Relaxed structures: I4/m Nb5Te4(110) on P63/mmc WB2(10-12)

5 cells of Nb5Te4(110) on 3 of WB2(10-12), with [1-13] along [1-210]; the film is strained by +3.8% and −4.1% in the plane and +0.4% along its normal. The learned potential PET-MAD placed the film on the substrate, for up to three pairs of terminations. DFT then relaxed up to 6 Å on each side of the interface, with the rest of the substrate held and the rest of the film rigid, and the same atoms of each slab alone.

The interface (120 B, 50 Nb, 40 Te and 60 W atoms), relaxed in r2SCAN+rVV10:
270
Lattice="-9.0176 0 0 -3.0059 -14.8714 0 0 0 40.32" pbc="T T F"
W -9.019 -2.319 7.268
W -6.013 -2.319 7.268
W -3.007 -2.319 7.268
B -7.515 -0.667 7.306
B -4.509 -0.667 7.306
B -1.503 -0.667 7.306
B -9.017 -0.102 7.737
B -6.011 -0.102 7.737
B -3.006 -0.102 7.737
B -10.521 -11.24 7.892
B -7.515 -11.24 7.892
B -4.509 -11.24 7.892
W -9.016 -9.555 8.057
W -6.01 -9.555 8.057
W -3.004 -9.555 8.057
B -10.519 -7.832 8.068
B -7.513 -7.832 8.068
B -4.508 -7.832 8.068
B -9.018 -4.382 8.131
B -6.012 -4.382 8.131
B -3.006 -4.382 8.131
B -7.516 -3.639 8.344
B -4.51 -3.639 8.344
B -1.504 -3.639 8.344
W -10.518 -13.438 8.492
W -7.512 -13.438 8.492
W -4.506 -13.438 8.492
B -9.017 -11.712 8.534
B -6.011 -11.712 8.534
B -3.005 -11.712 8.534
B -9.016 -7.417 8.756
B -6.011 -7.417 8.756
B -3.005 -7.417 8.756
W -7.512 -5.714 9.226
W -4.506 -5.714 9.226
W -1.5 -5.714 9.226
W -7.516 -1.538 9.525
W -4.51 -1.538 9.525
W -1.504 -1.538 9.525
B -9.018 -14.668 9.737
B -6.012 -14.668 9.737
B -3.006 -14.668 9.737
B -9.018 -10.446 10.109
B -6.013 -10.446 10.109
B -3.007 -10.446 10.109
W -10.521 -8.683 10.329
W -7.515 -8.683 10.329
W -4.509 -8.683 10.329
B -7.514 -3.612 10.313
B -4.509 -3.612 10.313
B -1.503 -3.612 10.313
B -9.017 -6.923 10.54
B -6.011 -6.923 10.54
B -3.005 -6.923 10.54
B -10.521 -14.349 10.562
B -7.515 -14.349 10.562
B -4.509 -14.349 10.562
W -9.018 -12.551 10.852
W -6.012 -12.551 10.852
W -3.006 -12.551 10.852
B -9.019 -2.716 10.856
B -6.013 -2.716 10.856
B -3.007 -2.716 10.856
B -10.522 -10.784 11.104
B -7.516 -10.784 11.104
B -4.51 -10.784 11.104
B -7.514 -6.606 11.376
B -4.508 -6.606 11.376
B -1.502 -6.606 11.376
W -9.017 -4.81 11.633
W -6.011 -4.81 11.633
W -3.005 -4.81 11.633
W -9.018 -0.653 11.954
W -6.012 -0.653 11.954
W -3.006 -0.653 11.954
B -10.52 -13.736 12.195
B -7.515 -13.736 12.195
B -4.509 -13.736 12.195
B -10.52 -9.56 12.487
B -7.515 -9.56 12.487
B -4.509 -9.56 12.487
B -9.018 -2.736 12.716
B -6.012 -2.736 12.716
B -3.006 -2.736 12.716
W -9.018 -7.792 12.753
W -6.012 -7.792 12.753
W -3.006 -7.792 12.753
B -9.018 -13.432 13.008
B -6.012 -13.432 13.008
B -3.006 -13.432 13.008
B -7.515 -5.996 13.008
B -4.509 -5.996 13.008
B -1.503 -5.996 13.008
W -10.521 -11.636 13.263
W -7.515 -11.636 13.263
W -4.509 -11.636 13.263
B -7.515 -1.821 13.3
B -4.509 -1.821 13.3
B -1.503 -1.821 13.3
B -9.018 -9.868 13.529
B -6.012 -9.868 13.529
B -3.006 -9.868 13.529
B -9.016 -5.691 13.816
B -6.011 -5.695 13.818
B -3.006 -5.7 13.824
W -7.508 -3.912 14.062
W -4.516 -3.908 14.058
W -1.503 -3.91 14.08
W -10.53 -14.617 14.377
W -7.518 -14.607 14.38
W -4.502 -14.608 14.38
B -9.025 -12.818 14.64
B -6.009 -12.817 14.635
B -3.005 -12.809 14.645
B -9.021 -8.657 14.918
B -6 -8.66 14.928
B -3.008 -8.658 14.945
B -7.522 -1.825 15.148
B -4.523 -1.83 15.137
B -1.5 -1.821 15.145
W -7.515 -6.883 15.177
W -4.503 -6.881 15.192
W -1.496 -6.894 15.193
B -10.527 -12.472 15.497
B -7.514 -12.504 15.475
B -4.51 -12.49 15.491
B -9.023 -5.103 15.465
B -6.015 -5.106 15.467
B -3.002 -5.119 15.469
W -6.005 -10.752 15.679
W -9.022 -10.749 15.684
W -3.01 -10.733 15.736
B -9.019 -0.928 15.716
B -6.024 -0.936 15.705
B -3.011 -0.934 15.684
B -7.51 -8.972 15.948
B -10.519 -8.972 15.963
B -4.497 -8.965 16.005
B -7.525 -4.78 16.261
B -4.511 -4.786 16.261
B -1.495 -4.789 16.283
W -3.006 -3.015 16.445
W -9.008 -3.023 16.492
W -6.036 -3.017 16.454
W -9.044 -13.67 16.79
W -6.009 -13.665 16.817
W -2.996 -13.668 16.778
B -10.539 -11.997 17.302
B -7.519 -12.01 17.255
B -4.495 -11.987 17.277
B -10.506 -7.745 17.394
B -7.512 -7.736 17.375
B -3.013 -0.939 17.483
B -4.495 -7.714 17.555
W -9.017 -5.973 17.637
W -6.036 -5.951 17.559
W -2.976 -5.985 17.598
B -9.024 -0.885 17.632
B -6.016 -0.912 17.574
B -9.009 -11.576 17.898
W -7.495 -9.868 17.942
B -6.017 -11.598 17.954
B -4.521 -4.292 17.997
B -7.532 -4.238 17.988
B -7.512 -0.097 17.982
B -4.55 -0.053 18.006
B -1.516 -0.058 18.007
B -3.016 -11.594 18.055
W -4.552 -9.875 18.09
B -1.507 -4.318 18.103
W -10.494 -9.858 18.156
B -6.033 -8.168 18.245
B -8.977 -8.146 18.245
B -2.952 -8.112 18.317
B -3.024 -3.853 18.621
B -6.028 -3.893 18.704
B -9.033 -3.85 18.74
W -4.498 -2.134 18.733
W -1.544 -2.131 18.696
W -7.495 -2.16 18.815
Nb -6.165 -14.718 19.698
Nb -9.957 -7.538 20.212
Nb -7.685 -4.933 20.361
Te -3.194 -13.558 20.677
Te -7.085 -7.605 20.651
Nb -3.247 -10.777 20.82
Te -9.527 -10.432 20.752
Te -4.865 -4.689 20.96
Te -2.128 -1.833 21.243
Nb -4.991 -1.839 21.385
Te -8.338 -13.899 21.522
Te -5.967 -11.034 21.495
Te -3.568 -8.025 21.461
Te -7.795 -2.092 21.513
Te -1.272 -5.114 21.586
Nb -10.477 -12.394 22.704
Nb -7.857 -9.309 22.751
Nb -5.558 -6.579 22.852
Nb -0.521 -0.357 22.926
Nb -3.268 -3.56 22.989
Nb -4.187 -12.499 23.233
Nb -10.807 -9.488 23.177
Nb -8.393 -6.58 23.197
Nb -6.092 -3.734 23.31
Nb -3.458 -0.447 23.32
Nb -4.641 -9.67 23.632
Nb -6.394 -0.786 23.641
Nb -6.984 -12.563 23.673
Nb -2.252 -6.756 23.697
Nb -8.815 -3.749 23.682
Te -8.963 -11.035 24.783
Te -1.692 -2.148 24.913
Te -11.243 -13.984 24.978
Te -6.535 -8.124 24.958
Te -4.137 -5.205 25.015
Nb -5.055 -14.266 25.45
Nb -2.65 -11.291 25.45
Nb -9.263 -8.317 25.45
Nb -6.859 -5.343 25.45
Nb -4.454 -2.368 25.45
Te -7.871 -14.429 25.758
Te -5.466 -11.454 25.758
Te -3.062 -8.48 25.758
Te -9.674 -5.506 25.758
Te -7.27 -2.532 25.758
Te -10.76 -11.991 28.001
Te -8.355 -9.016 28.001
Te -5.95 -6.042 28.001
Te -3.546 -3.068 28.001
Te -1.141 -0.094 28.001
Nb -4.556 -12.149 28.308
Nb -2.151 -9.175 28.308
Nb -8.764 -6.201 28.308
Nb -6.359 -3.226 28.308
Nb -3.954 -0.252 28.308
Te -7.306 -12.384 28.831
Te -4.901 -9.41 28.831
Te -2.496 -6.436 28.831
Te -9.109 -3.462 28.831
Te -6.704 -0.487 28.831
Nb -11.621 -13.747 30.067
Nb -9.216 -10.772 30.067
Nb -6.811 -7.798 30.067
Nb -4.407 -4.824 30.067
Nb -2.002 -1.849 30.067
Nb -5.438 -13.9 30.465
Nb -3.034 -10.926 30.465
Nb -9.646 -7.952 30.465
Nb -7.242 -4.977 30.465
Nb -4.837 -2.003 30.465
Nb -8.262 -14.071 30.967
Nb -5.857 -11.097 30.967
Nb -3.452 -8.122 30.967
Nb -1.048 -5.148 30.967
Nb -7.661 -2.174 30.967
Te -10.175 -12.459 32.249
Te -7.771 -9.485 32.249
Te -5.366 -6.51 32.249
Te -2.961 -3.536 32.249
Te -0.557 -0.562 32.249
Nb -3.949 -12.651 32.429
Nb -10.562 -9.677 32.429
Nb -8.157 -6.703 32.429
Nb -5.752 -3.728 32.429
Nb -3.347 -0.754 32.429
Te -6.675 -12.899 33.118
Te -4.27 -9.925 33.118
Te -1.866 -6.95 33.118
Te -8.479 -3.976 33.118
Te -6.074 -1.002 33.118

The strained slab of I4/m Nb5Te4(110) alone (50 Nb and 40 Te atoms), relaxed in r2SCAN+rVV10:
90
Lattice="-9.0176 0 0 -3.0059 -14.8714 0 0 0 25.92" pbc="T T F"
Te -7.113 -7.742 6.537
Te -2.411 -1.79 6.55
Te -3.221 -13.566 6.848
Te -9.732 -10.499 6.833
Te -4.969 -4.563 6.822
Nb -5.982 -14.065 7.455
Nb -9.772 -7.695 7.454
Nb -7.69 -5.149 7.46
Nb -5.057 -1.755 7.497
Nb -3.414 -10.824 7.57
Te -6.204 -11.151 7.704
Te -3.668 -8.023 7.731
Te -7.927 -2.219 7.658
Te -1.415 -5.035 7.849
Te -8.724 -13.944 7.896
Nb -8.022 -9.237 8.88
Nb -5.861 -6.539 8.886
Nb -3.296 -3.254 8.922
Nb -1.061 -0.679 8.876
Nb -10.71 -12.244 9.016
Nb -6.135 -3.691 9.437
Nb -4.424 -12.707 9.463
Nb -10.824 -9.463 9.467
Nb -8.55 -6.58 9.603
Nb -3.75 -0.605 9.601
Nb -4.641 -9.869 9.837
Nb -8.89 -3.75 9.933
Nb -6.559 -0.966 9.928
Nb -7.114 -12.713 9.969
Nb -2.292 -6.798 9.976
Te -11.507 -14.127 11.039
Te -4.277 -5.153 11.002
Te -9.066 -11.067 11.06
Te -6.621 -8.162 11.127
Te -1.852 -2.197 11.159
Nb -5.185 -14.333 11.719
Nb -2.78 -11.359 11.719
Nb -9.393 -8.385 11.719
Nb -6.988 -5.41 11.719
Nb -4.584 -2.436 11.719
Te -8.001 -14.496 12.027
Te -5.596 -11.522 12.027
Te -3.191 -8.548 12.027
Te -9.804 -5.573 12.027
Te -7.399 -2.599 12.027
Te -10.889 -12.058 14.27
Te -8.485 -9.084 14.27
Te -6.08 -6.11 14.27
Te -3.675 -3.135 14.27
Te -1.271 -0.161 14.27
Nb -4.685 -12.217 14.576
Nb -2.281 -9.243 14.576
Nb -8.894 -6.268 14.576
Nb -6.489 -3.294 14.576
Nb -4.084 -0.32 14.576
Te -7.435 -12.452 15.099
Te -5.031 -9.478 15.099
Te -2.626 -6.504 15.099
Te -9.239 -3.529 15.099
Te -6.834 -0.555 15.099
Nb -11.751 -13.814 16.336
Nb -9.346 -10.84 16.336
Nb -6.941 -7.866 16.336
Nb -4.537 -4.891 16.336
Nb -2.132 -1.917 16.336
Nb -5.568 -13.968 16.733
Nb -3.163 -10.993 16.733
Nb -9.776 -8.019 16.733
Nb -7.371 -5.045 16.733
Nb -4.967 -2.071 16.733
Nb -8.392 -14.139 17.235
Nb -5.987 -11.164 17.235
Nb -3.582 -8.19 17.235
Nb -1.177 -5.216 17.235
Nb -7.79 -2.241 17.235
Te -10.305 -12.527 18.518
Te -7.901 -9.552 18.518
Te -5.496 -6.578 18.518
Te -3.091 -3.604 18.518
Te -0.686 -0.629 18.518
Nb -4.078 -12.719 18.698
Nb -10.691 -9.745 18.698
Nb -8.287 -6.77 18.698
Nb -5.882 -3.796 18.698
Nb -3.477 -0.822 18.698
Te -6.805 -12.967 19.386
Te -4.4 -9.992 19.386
Te -1.996 -7.018 19.386
Te -8.608 -4.044 19.386
Te -6.204 -1.069 19.386
